Relaxed surfaces of Nb2BeMn3 (R-3m)

Miller indices refer to the conventional cell with roughly a = 4.7 Å, c = 11.7 Å. A slab's termination, or an adsorbate's site, needn't be the most stable one. Unless it was free, the lattice is the bulk crystal's, which may come from another functional.

A (0001) slab (8 Be, 24 Mn and 16 Nb atoms), relaxed in PBEsol:
48
Lattice="4.6877 0 0 0 8.1193 0 0 0 30.2892" pbc="T T F"
Be 0 0.005 7.562
Nb 2.344 1.247 8.03
Nb 0 5.516 8.069
Mn 0 1.42 9.284
Mn 1.191 3.4 9.29
Mn 3.497 3.4 9.29
Mn 2.344 5.374 9.319
Mn 1.201 7.418 9.315
Mn 3.487 7.418 9.315
Nb 2.344 1.359 10.806
Nb 0 5.411 10.824
Be 0 2.715 11.231
Be 2.344 6.765 11.247
Nb 0 0.006 11.733
Nb 2.344 4.054 11.744
Mn 1.169 2.035 13.202
Mn 3.519 2.035 13.202
Mn 0 4.057 13.205
Mn 1.179 6.091 13.212
Mn 3.509 6.091 13.212
Mn 2.344 8.115 13.208
Nb 0 8.115 14.649
Nb 2.344 4.063 14.668
Be 2.344 1.354 15.139
Be 0 5.412 15.15
Nb 0 2.703 15.622
Nb 2.344 6.77 15.64
Mn 1.165 0.676 17.077
Mn 3.523 0.676 17.077
Mn 2.344 2.709 17.085
Mn 1.175 4.731 17.088
Mn 3.513 4.731 17.088
Mn 0 6.771 17.081
Nb 0 2.712 18.545
Nb 2.344 6.76 18.556
Be 0 0.001 19.042
Be 2.344 4.052 19.059
Nb 2.344 1.355 19.466
Nb 0 5.407 19.484
Mn 0 1.392 20.97
Mn 1.153 3.366 20.999
Mn 3.535 3.366 20.999
Mn 2.344 5.346 21.005
Mn 1.143 7.467 20.974
Mn 3.545 7.467 20.974
Nb 2.344 1.25 22.221
Nb 0 5.519 22.259
Be 2.344 6.762 22.727

A (0001) slab (4 Be, 12 Mn and 8 Nb atoms), relaxed in PBEsol with the first 10 atoms held:
24
Lattice="4.6877 0 0 -2.3438 4.0596 0 0 0 29.7997" pbc="T T F"
Nb 0 0 11.757
Mn 2.344 0 13.206
Mn -1.172 2.03 13.206
Mn 1.172 2.03 13.206
Nb 0 0 14.655
Be 2.344 1.353 15.145
Nb 0 2.706 15.634
Mn 1.172 0.677 17.083
Mn 3.516 0.677 17.083
Mn 2.344 2.706 17.083
Be 0 0 7.558
Nb 2.344 1.353 7.997
Mn 0 1.373 9.31
Mn -1.155 3.373 9.31
Mn 1.155 3.373 9.31
Nb 2.344 1.353 10.812
Be 0 2.706 11.244
Nb 0 2.706 18.551
Be 0 0 19.055
Nb 2.344 1.353 19.463
Mn 0 1.363 20.986
Mn -1.164 3.378 20.986
Mn 1.164 3.378 20.986
Nb 2.344 1.353 22.177

A (10-11) slab (4 Be, 12 Mn and 8 Nb atoms), relaxed in PBEsol with the first 8 atoms held:
24
Lattice="4.6877 0 0 -2.3438 4.1067 0 0 0 28.6727" pbc="T T F"
Mn 2.344 2.722 11.7
Nb 0 1.354 12.178
Be 2.344 1.338 13.617
Mn -1.172 3.391 13.617
Mn 1.172 3.391 13.617
Nb 0 1.321 15.056
Mn 0 4.06 15.533
Nb 2.344 2.692 16.011
Nb 2.344 2.79 7.516
Mn 0 1.379 7.88
Nb 2.344 0.05 8.379
Be 0 0.021 9.782
Mn -1.165 2.081 9.773
Mn 1.165 2.081 9.773
Nb 0 4.101 11.227
Mn 1.182 0.614 17.46
Mn 3.505 0.614 17.46
Be 0 2.674 17.455
Nb 2.344 2.649 18.871
Mn 0 1.279 19.35
Nb 0 3.996 19.954
Mn 1.213 1.935 21.151
Mn 3.475 1.935 21.151
Be 2.344 3.974 21.159

A (01-12) slab (5 Be, 15 Mn and 10 Nb atoms), relaxed in PBEsol with the first 12 atoms held:
30
Lattice="4.6877 0 0 0 4.7285 0 0 0 30.595" pbc="T T F"
Mn 1.172 3.607 12.383
Mn 3.516 3.607 12.383
Nb 2.344 1.257 13.218
Be 0 0.081 14.048
Mn 0 2.445 14.048
Nb 2.344 3.634 14.877
Mn 1.172 1.284 15.712
Mn 3.516 1.284 15.712
Nb 0 3.662 16.547
Mn 2.344 0.122 17.377
Be 2.344 2.486 17.377
Nb 0 1.31 18.206
Mn 0 2.332 7.641
Be 0 4.663 7.552
Nb 2.344 3.607 8.233
Mn 1.241 1.209 9.006
Mn 3.447 1.209 9.006
Nb 0 3.589 9.866
Be 2.344 2.398 10.708
Mn 2.344 0.017 10.76
Nb 0 1.227 11.518
Mn 1.175 3.689 19.042
Mn 3.513 3.689 19.042
Nb 2.344 1.346 19.866
Be 0 0.184 20.705
Mn 0 2.544 20.76
Nb 2.344 3.749 21.542
Mn 1.238 1.332 22.343
Mn 3.45 1.332 22.343
Nb 0 3.778 23.021

A (11-20) slab (5 Be, 15 Mn and 10 Nb atoms), relaxed in PBEsol with the first 12 atoms held:
30
Lattice="4.7285 0 0 0.0812 6.6578 0 0 0 25.3273" pbc="T T F"
Nb 3.553 0.829 10.906
Mn 0.041 3.329 10.906
Be 2.405 3.329 10.906
Nb 1.257 5.828 10.906
Mn 1.202 1.664 12.078
Mn 3.607 4.993 12.078
Be 0 0 13.25
Mn 2.364 0 13.25
Nb 3.581 2.499 13.25
Nb 1.229 4.158 13.25
Mn 1.202 1.664 14.422
Mn 3.607 4.993 14.422
Mn 1.354 1.774 7.634
Mn 3.456 4.884 7.634
Mn 2.364 0 8.497
Be 0 0 8.593
Nb 3.58 2.456 8.556
Nb 1.23 4.202 8.556
Mn 1.185 1.682 9.748
Mn 3.625 4.976 9.748
Nb 3.546 0.833 15.583
Mn 0.041 3.329 15.563
Be 2.405 3.329 15.607
Nb 1.264 5.825 15.583
Mn 1.202 1.719 16.883
Mn 3.607 4.939 16.883
Mn 2.364 0 17.675
Be 0 0 17.817
Nb 3.593 2.51 17.834
Nb 1.217 4.148 17.834

A (01-15) slab (6 Be, 18 Mn and 12 Nb atoms), relaxed in PBEsol with the first 12 atoms held:
36
Lattice="4.6877 0 0 2.3438 7.7983 0 0 0 26.1296" pbc="T T F"
Nb 2.344 2.925 11.427
Be 4.688 1.507 11.675
Mn 3.516 5.407 11.675
Mn 5.86 5.407 11.675
Nb 2.344 0.09 11.923
Mn 4.688 3.645 12.684
Nb 2.344 7.201 13.445
Mn 1.172 1.884 13.693
Mn 3.516 1.884 13.693
Be 4.688 5.783 13.693
Nb 2.344 4.366 13.942
Mn 2.344 0.123 14.703
Nb 4.688 2.153 7.513
Be 2.344 0.686 7.696
Mn 3.614 4.661 7.725
Mn 5.761 4.661 7.725
Nb 2.344 7.086 7.963
Mn 2.344 2.928 8.527
Nb 4.688 6.426 9.412
Mn 1.194 1.142 9.646
Mn 3.494 1.142 9.646
Be 2.344 5.006 9.651
Nb 4.688 3.622 9.944
Mn 2.344 7.183 10.634
Nb 4.688 3.653 15.433
Be 2.344 2.28 15.711
Mn 3.514 6.167 15.728
Mn 5.862 6.167 15.728
Nb 4.688 0.839 15.953
Mn 2.344 4.45 16.767
Nb 2.344 0.233 17.491
Mn 1.204 2.675 17.688
Mn 3.484 2.675 17.688
Be 2.344 6.634 17.702
Nb 4.688 5.084 17.872
Mn 4.688 1.065 18.494

A (11-23) slab (6 Be, 18 Mn and 12 Nb atoms), relaxed in PBEsol with the first 12 atoms held:
36
Lattice="4.7285 0 0 2.3236 7.7797 0 0 0 26.0653" pbc="T T F"
Nb 5.957 6.694 11.402
Mn 2.445 1.388 11.655
Be 4.81 1.388 11.655
Mn 3.607 5.278 11.655
Nb 1.257 3.861 11.908
Mn 3.607 7.396 12.658
Nb 3.634 3.152 13.407
Mn 1.284 1.735 13.661
Mn 2.445 5.625 13.661
Be 4.81 5.625 13.661
Nb 3.662 0.319 13.914
Mn 1.284 3.853 14.664
Nb 3.518 6.029 7.479
Mn 5.845 4.611 7.743
Be 2.345 0.7 7.757
Mn 4.739 0.76 7.852
Nb 3.542 3.266 7.952
Mn 5.94 6.676 8.539
Nb 1.238 2.491 9.372
Mn 3.609 1.044 9.647
Be 2.397 4.953 9.646
Mn 4.752 4.929 9.667
Nb 3.601 7.392 9.891
Mn 3.592 3.161 10.646
Nb 3.619 7.407 15.428
Be 2.495 2.071 15.683
Mn 4.867 2.069 15.674
Mn 6.026 5.982 15.667
Nb 3.693 4.542 15.897
Mn 3.664 0.319 16.778
Nb 1.397 3.839 17.4
Be 2.542 6.3 17.604
Mn 4.859 6.343 17.598
Mn 3.687 2.419 17.665
Nb 1.298 1.033 17.874
Mn 3.866 4.447 18.342

A (10-17) slab (14 Be, 42 Mn and 28 Nb atoms), relaxed in PBEsol:
84
Lattice="4.6877 0 0 0 20.4707 0 0 0 25.545" pbc="T T F"
Mn 2.344 2.419 7.528
Nb 2.344 6.471 7.823
Nb 0 16.86 7.798
Mn 1.143 4.101 8.233
Mn 3.544 4.101 8.233
Be 2.344 9.304 8.263
Mn 1.125 14.386 8.253
Mn 3.563 14.386 8.253
Be 0 19.595 8.264
Nb 0 1.779 8.75
Nb 2.344 11.958 8.753
Mn 0 5.965 8.939
Mn 2.344 16.141 8.883
Nb 2.344 0.089 9.146
Nb 0 10.249 9.127
Mn 1.21 18.106 9.62
Mn 3.477 18.106 9.62
Be 2.344 2.755 9.737
Mn 1.144 7.865 9.655
Mn 3.544 7.865 9.655
Be 0 12.948 9.68
Nb 0 15.627 10.309
Nb 2.344 5.384 10.353
Mn 2.344 9.701 10.465
Mn 0 19.94 10.454
Nb 0 3.802 10.727
Nb 2.344 13.996 10.666
Mn 1.164 1.361 11.23
Mn 3.523 1.361 11.23
Be 0 6.489 11.222
Mn 1.165 11.585 11.201
Mn 3.523 11.585 11.201
Be 2.344 16.722 11.176
Nb 0 9.17 11.822
Nb 2.344 19.409 11.81
Mn 2.344 3.214 12.045
Mn 0 13.452 12.014
Nb 2.344 7.58 12.203
Nb 0 17.813 12.162
Mn 1.176 15.346 12.743
Mn 3.512 15.346 12.743
Be 0 0 12.773
Mn 1.176 5.125 12.802
Mn 3.512 5.125 12.802
Be 2.344 10.235 12.773
Nb 2.344 12.891 13.342
Nb 0 2.657 13.383
Mn 0 7.018 13.532
Mn 2.344 17.256 13.5
Nb 2.344 1.062 13.735
Nb 0 11.301 13.723
Mn 1.165 8.885 14.344
Mn 3.523 8.885 14.344
Be 0 13.982 14.323
Mn 1.164 19.11 14.315
Mn 3.523 19.11 14.315
Be 2.344 3.749 14.369
Nb 0 16.669 14.818
Nb 2.344 6.474 14.879
Mn 0 0.531 15.091
Mn 2.344 10.769 15.08
Nb 0 4.844 15.236
Nb 2.344 15.086 15.192
Be 2.344 17.716 15.808
Mn 1.21 2.365 15.925
Mn 3.477 2.365 15.925
Be 0 7.522 15.865
Mn 1.144 12.606 15.891
Mn 3.544 12.606 15.891
Nb 0 10.221 16.419
Nb 2.344 20.382 16.399
Mn 0 14.505 16.606
Mn 2.344 4.33 16.662
Nb 2.344 8.513 16.792
Nb 0 18.691 16.795
Be 0 0.876 17.281
Mn 1.125 6.084 17.292
Mn 3.563 6.084 17.292
Be 2.344 11.166 17.282
Mn 1.143 16.37 17.312
Mn 3.544 16.37 17.312
Nb 0 3.611 17.747
Nb 2.344 14 17.722
Mn 2.344 18.052 18.017

A (10-14) slab (5 Be, 15 Mn and 10 Nb atoms), relaxed in PBEsol with the first 12 atoms held:
30
Lattice="4.6877 0 0 0 6.6583 0 0 0 25.4222" pbc="T T F"
Mn 1.172 1.621 10.936
Mn 3.516 1.621 10.936
Nb 0 4.115 10.94
Nb 2.344 5.786 10.932
Mn 2.344 3.271 12.118
Be 0 6.601 12.118
Nb 2.344 0.757 13.304
Nb 0 2.428 13.296
Mn 1.172 4.922 13.3
Mn 3.516 4.922 13.3
Be 2.344 3.243 14.482
Mn 0 6.572 14.482
Mn 2.344 3.47 7.544
Be 0 0.151 7.588
Mn 1.136 4.991 8.545
Mn 3.551 4.991 8.545
Nb 2.344 0.826 8.62
Nb 0 2.582 8.582
Be 2.344 3.319 9.757
Mn 0 6.65 9.789
Nb 2.344 5.715 15.648
Mn 1.181 1.537 15.672
Mn 3.506 1.537 15.672
Nb 0 4.068 15.653
Be 0 6.542 16.832
Mn 2.344 3.218 16.97
Nb 0 2.329 17.909
Mn 1.12 4.868 17.928
Mn 3.567 4.868 17.928
Nb 2.344 0.543 17.965

A (21-31) slab (7 Be, 21 Mn and 14 Nb atoms), relaxed in PBEsol with the first 15 atoms held:
42
Lattice="4.7285 0 0 -2.2424 10.258 0 0 0 25.4286" pbc="T T F"
Nb 1.229 5.119 11.004
Mn 1.284 9.441 11.193
Nb 3.581 3.504 11.383
Be 0 1.071 11.954
Mn 2.364 1.071 11.954
Mn -1.121 6.2 11.954
Nb -1.095 8.896 12.525
Mn 1.202 2.959 12.714
Nb 1.257 7.281 12.904
Mn 0.041 4.847 13.475
Be 2.405 4.847 13.475
Mn 1.284 9.976 13.475
Nb 3.553 2.414 14.046
Mn -1.121 6.736 14.236
Nb 1.176 0.799 14.425
Mn -0.922 5.347 7.633
Nb -1.081 7.899 8.107
Mn 1.039 1.896 8.384
Nb 1.273 6.249 8.441
Mn 0.057 3.778 8.849
Be 2.42 3.805 8.939
Mn 1.142 8.919 8.892
Nb 3.532 1.358 9.466
Mn -1.12 5.692 9.709
Nb -1.088 9.972 9.892
Mn 1.216 2.436 10.449
Mn 2.437 7.596 10.448
Be 0.079 7.558 10.451
Mn 1.19 3.488 14.981
Be 0.079 8.65 14.991
Mn 2.444 8.638 14.97
Nb 1.223 6.201 15.523
Mn 3.486 0.296 15.896
Nb 3.583 4.525 16.017
Be 0.005 2.12 16.467
Mn 2.368 2.095 16.468
Mn -1.071 7.366 16.6
Nb -1.108 9.987 16.99
Mn 1.311 3.984 17.154
Nb 1.276 8.363 17.316
Mn 0.094 5.88 17.678
Be 2.416 5.968 17.831

A (02-21) slab (12 Be, 36 Mn and 24 Nb atoms), relaxed in PBEsol:
72
Lattice="4.6877 0 0 0 15.7436 0 0 0 26.7776" pbc="T T F"
Be 0 15.69 7.626
Nb 0 4.223 8.244
Nb 2.344 12.149 8.237
Mn 1.117 1.78 8.455
Mn 3.57 1.78 8.455
Mn 2.344 5.772 8.482
Mn 1.249 9.636 8.491
Mn 3.439 9.636 8.491
Mn 0 13.588 8.467
Nb 2.344 15.087 8.618
Nb 0 7.136 8.68
Be 2.344 3.586 9.426
Be 0 11.43 9.414
Nb 2.344 7.876 10.108
Nb 0 0.017 10.162
Mn 2.344 1.443 10.396
Mn 1.174 5.369 10.373
Mn 3.513 5.369 10.373
Mn 0 9.314 10.39
Mn 1.169 13.252 10.355
Mn 3.518 13.252 10.355
Nb 2.344 10.756 10.649
Nb 0 2.882 10.676
Be 0 7.162 11.356
Be 2.344 15.033 11.36
Nb 2.344 3.606 12.147
Nb 0 11.482 12.134
Mn 1.174 1.091 12.401
Mn 3.514 1.091 12.401
Mn 0 5.032 12.401
Mn 1.176 8.961 12.387
Mn 3.511 8.961 12.387
Mn 2.344 12.908 12.395
Nb 2.344 6.46 12.62
Nb 0 14.323 12.626
Be 0 2.891 13.4
Be 2.344 10.759 13.377
Nb 0 7.19 14.158
Nb 2.344 15.071 14.152
Mn 0 0.742 14.382
Mn 1.168 4.689 14.39
Mn 3.52 4.689 14.39
Mn 2.344 8.618 14.376
Mn 1.17 12.559 14.376
Mn 3.518 12.559 14.376
Nb 2.344 2.168 14.643
Nb 0 10.044 14.631
Be 2.344 6.488 15.421
Be 0 14.36 15.418
Nb 0 2.894 16.129
Nb 2.344 10.768 16.102
Mn 1.175 0.398 16.423
Mn 3.513 0.398 16.423
Mn 2.344 4.336 16.387
Mn 1.169 8.281 16.405
Mn 3.518 8.281 16.405
Mn 0 12.207 16.381
Nb 2.344 13.633 16.615
Nb 0 5.774 16.67
Be 2.344 2.22 17.364
Be 0 10.064 17.351
Nb 2.344 6.514 18.098
Nb 0 14.306 18.16
Mn 2.344 0.062 18.311
Mn 1.095 4.014 18.287
Mn 3.593 4.014 18.287
Mn 0 7.878 18.296
Mn 1.227 11.869 18.323
Mn 3.461 11.869 18.323
Nb 0 1.501 18.54
Nb 2.344 9.427 18.533
Be 2.344 13.704 19.152

A (20-25) slab (14 Be, 42 Mn and 28 Nb atoms), relaxed in PBEsol:
84
Lattice="4.6877 0 0 0 20.5829 0 0 0 25.4863" pbc="T T F"
Be 0 0.041 7.589
Nb 2.344 6.172 7.766
Nb 0 16.495 7.786
Mn 1.122 8.336 8.24
Mn 3.566 8.336 8.24
Mn 2.344 3.363 8.294
Mn 0 13.661 8.308
Mn 1.217 18.674 8.263
Mn 3.471 18.674 8.263
Nb 2.344 0.529 8.762
Nb 0 10.874 8.793
Be 0 6.491 8.986
Be 2.344 16.805 9.005
Nb 0 2.191 9.107
Nb 2.344 12.544 9.142
Mn 2.344 9.743 9.544
Mn 1.137 4.57 9.602
Mn 3.55 4.57 9.602
Mn 1.206 14.886 9.627
Mn 3.482 14.886 9.627
Mn 0 19.961 9.684
Nb 2.344 6.997 10.304
Nb 0 17.268 10.347
Be 2.344 2.68 10.432
Be 0 12.993 10.449
Nb 0 8.654 10.623
Nb 2.344 18.931 10.712
Mn 1.173 0.78 11.192
Mn 3.515 0.78 11.192
Mn 0 5.909 11.241
Mn 1.188 11.091 11.186
Mn 3.5 11.091 11.186
Mn 2.344 16.205 11.277
Nb 0 3.175 11.78
Nb 2.344 13.484 11.785
Be 2.344 9.182 11.907
Be 0 19.467 11.979
Nb 2.344 4.778 12.127
Nb 0 15.069 12.179
Mn 2.344 2.098 12.743
Mn 1.166 7.252 12.715
Mn 3.522 7.252 12.715
Mn 0 12.389 12.743
Mn 1.166 17.527 12.771
Mn 3.522 17.527 12.771
Nb 0 9.709 13.307
Nb 2.344 20.001 13.36
Be 0 5.312 13.507
Be 2.344 15.596 13.579
Nb 0 1.021 13.707
Nb 2.344 11.294 13.702
Mn 2.344 8.574 14.21
Mn 0 18.87 14.245
Mn 1.173 3.416 14.294
Mn 3.515 3.416 14.294
Mn 1.188 13.687 14.301
Mn 3.5 13.687 14.301
Nb 2.344 5.848 14.775
Nb 0 16.125 14.863
Be 0 11.786 15.037
Be 2.344 1.515 15.054
Nb 0 7.511 15.139
Nb 2.344 17.782 15.183
Mn 0 4.818 15.802
Mn 1.206 9.893 15.859
Mn 3.482 9.893 15.859
Mn 2.344 15.036 15.943
Mn 1.137 20.209 15.884
Mn 3.55 20.209 15.884
Nb 2.344 12.235 16.345
Nb 0 2.005 16.379
Be 2.344 7.974 16.482
Be 0 18.288 16.5
Nb 2.344 3.666 16.724
Nb 0 13.905 16.694
Mn 2.344 0.833 17.193
Mn 1.217 6.104 17.223
Mn 3.471 6.104 17.223
Mn 0 11.118 17.178
Mn 1.122 16.443 17.246
Mn 3.566 16.443 17.246
Nb 0 8.284 17.7
Nb 2.344 18.607 17.72
Be 0 4.155 17.898

A (11-26) slab (14 Be, 42 Mn and 28 Nb atoms), relaxed in PBEsol:
84
Lattice="8.1429 0 0 2.6514 12.1315 0 0 0 25.2371" pbc="T T F"
Be 2.716 8.607 7.534
Mn 6.548 8.764 7.704
Nb 4.741 10.291 7.878
Nb 7.381 4.319 7.966
Mn 4.669 7.545 8.227
Mn 7.562 10.607 8.183
Mn 7.423 1.517 8.326
Mn 1.812 4.337 8.329
Nb 4.687 4.948 8.567
Nb 10.144 10.909 8.567
Mn 5.475 0.543 8.889
Be 1.34 0.587 8.939
Mn 2.712 6.638 8.856
Be 6.733 6.685 8.931
Nb 8.825 8.451 9.229
Nb 3.468 2.407 9.272
Mn 6.125 2.702 9.54
Mn 8.861 5.756 9.572
Mn 3.429 8.752 9.647
Mn 6.093 11.793 9.569
Nb 0.734 2.958 9.996
Nb 6.136 9.072 10.065
Be 2.732 4.809 10.369
Mn 6.795 4.84 10.375
Mn 4.083 10.889 10.375
Be 8.139 10.882 10.378
Nb 7.529 0.541 10.763
Nb 4.763 6.62 10.796
Mn 2.116 0.848 11.12
Mn 4.776 3.893 11.109
Mn 7.491 6.919 11.13
Mn 10.185 9.949 11.121
Nb 4.822 1.158 11.477
Nb 2.048 7.222 11.48
Be 6.819 2.978 11.836
Mn 2.778 2.955 11.861
Be 4.083 9.048 11.875
Mn 8.198 9.041 11.868
Nb 8.861 4.781 12.233
Nb 6.129 10.887 12.261
Mn 0.745 2.054 12.619
Mn 3.437 5.077 12.608
Mn 6.143 8.12 12.619
Mn 8.848 11.162 12.629
Nb 6.156 5.352 12.976
Nb 3.425 11.458 13.004
Be 2.814 1.13 13.401
Mn 6.856 1.153 13.376
Mn 4.087 7.198 13.369
Be 8.202 7.191 13.362
Nb 4.812 2.949 13.76
Nb 2.094 9.017 13.757
Mn 4.858 0.215 14.128
Mn 7.517 3.26 14.117
Mn 2.1 6.29 14.116
Mn 4.794 9.32 14.107
Nb 7.523 9.619 14.441
Nb 2.105 3.566 14.474
Be 4.146 5.357 14.859
Mn 8.202 5.351 14.862
Mn 5.49 11.399 14.862
Be 9.553 11.43 14.868
Nb 0.757 1.15 15.241
Nb 6.149 7.167 15.172
Mn 8.856 7.487 15.59
Mn 3.509 1.406 15.697
Mn 6.192 4.446 15.668
Mn 3.424 10.484 15.665
Nb 6.166 1.7 15.965
Nb 3.46 7.788 16.009
Be 8.294 3.521 16.298
Mn 4.159 3.564 16.348
Be 5.553 9.554 16.306
Mn 9.573 9.601 16.381
Nb 2.141 5.33 16.67
Nb 7.598 11.292 16.67
Mn 2.211 2.591 16.911
Mn 10.473 11.902 16.908
Mn 7.616 8.694 17.01
Mn 4.723 5.632 17.054
Nb 4.904 11.92 17.271
Nb 7.544 5.948 17.359
Mn 5.737 7.476 17.533
Be 9.569 7.632 17.703
